Relaxed point defects in Zr2TiC2 (C2/m)

Each is one defect in a periodic cell, named by the atoms that it adds and removes. Nearby atoms may have rearranged, and its site needn't be the most stable one. Unless it was free, the lattice is the bulk crystal's, which may come from another functional.

One interstitial H atom (C32HTi16Zr32), relaxed in r2SCAN with the lattice free:
81
Lattice="-10.4236 -0.0017 0.0217 -18.3618 -9.4063 -5.9021 18.3588 -9.4017 5.9042" pbc="T T T"
Zr -22.034 -9.411 -5.374
C -16.797 -9.409 -5.366
Zr -24.019 -11.763 -4.4
Zr -18.811 -9.41 -4.412
Zr -24.019 -7.059 -4.401
C -18.978 -11.762 -4.332
C -13.766 -9.409 -4.344
C -18.977 -7.056 -4.333
Ti -20.946 -11.759 -3.509
Ti -15.733 -9.409 -3.521
Ti -20.946 -7.061 -3.508
Ti -13.05 -14.115 -2.372
Ti -7.837 -11.759 -2.383
Ti -13.049 -9.408 -2.372
Ti -7.836 -7.059 -2.383
Ti -13.046 -4.704 -2.374
C -9.806 -11.761 -1.559
C -15.021 -9.411 -1.554
C -9.805 -7.058 -1.559
C -15.02 -14.112 -1.548
Zr -9.976 -14.113 -1.48
Zr -4.764 -11.761 -1.488
Zr -9.974 -9.409 -1.479
Zr -4.763 -7.057 -1.49
C -15.017 -4.709 -1.547
Zr -9.973 -4.708 -1.477
Zr -11.965 -16.462 -0.502
C -6.78 -16.463 -0.531
C -11.989 -14.113 -0.523
Zr -6.751 -14.11 -0.511
Zr -11.962 -11.762 -0.503
C -6.776 -11.76 -0.531
C -11.986 -9.41 -0.525
Zr -6.749 -9.409 -0.509
Zr -11.961 -7.057 -0.506
C -6.775 -7.057 -0.533
C -11.988 -4.708 -0.522
Zr -6.749 -4.707 -0.512
Zr -11.963 -2.357 -0.504
C -6.778 -2.356 -0.532
C -3.646 -16.461 0.546
Zr 1.537 -16.459 0.513
Zr -3.673 -14.113 0.523
C 1.567 -14.11 0.533
C -3.641 -11.757 0.548
Zr 1.54 -11.759 0.514
Zr -3.675 -9.407 0.508
C 1.579 -9.407 0.527
C -3.642 -7.062 0.544
Zr 1.541 -7.056 0.514
Zr -3.669 -4.708 0.525
C 1.568 -4.705 0.534
C -3.644 -2.356 0.544
Zr 1.539 -2.355 0.512
Zr -0.447 -14.107 1.492
Zr -5.656 -11.759 1.506
Zr -0.437 -9.403 1.485
Zr -5.657 -7.057 1.503
Zr -0.447 -4.706 1.491
C 4.595 -14.109 1.56
C -0.619 -11.753 1.571
C 4.597 -9.407 1.563
C -0.61 -7.054 1.566
C 4.599 -4.707 1.558
H -2.483 -9.211 2.345
Ti 2.626 -14.106 2.385
Ti -2.579 -11.819 2.393
Ti 2.62 -9.408 2.38
Ti -2.567 -7.063 2.389
Ti 2.628 -4.707 2.384
Ti 10.526 -11.759 3.522
Ti 5.284 -9.404 3.546
Ti 10.531 -7.053 3.521
C 8.553 -11.757 4.341
C 8.555 -7.057 4.343
Zr 13.595 -11.76 4.414
C 3.34 -9.408 4.357
Zr 8.391 -9.408 4.437
Zr 13.595 -7.053 4.413
C 6.368 -9.407 5.382
Zr 11.609 -9.407 5.39
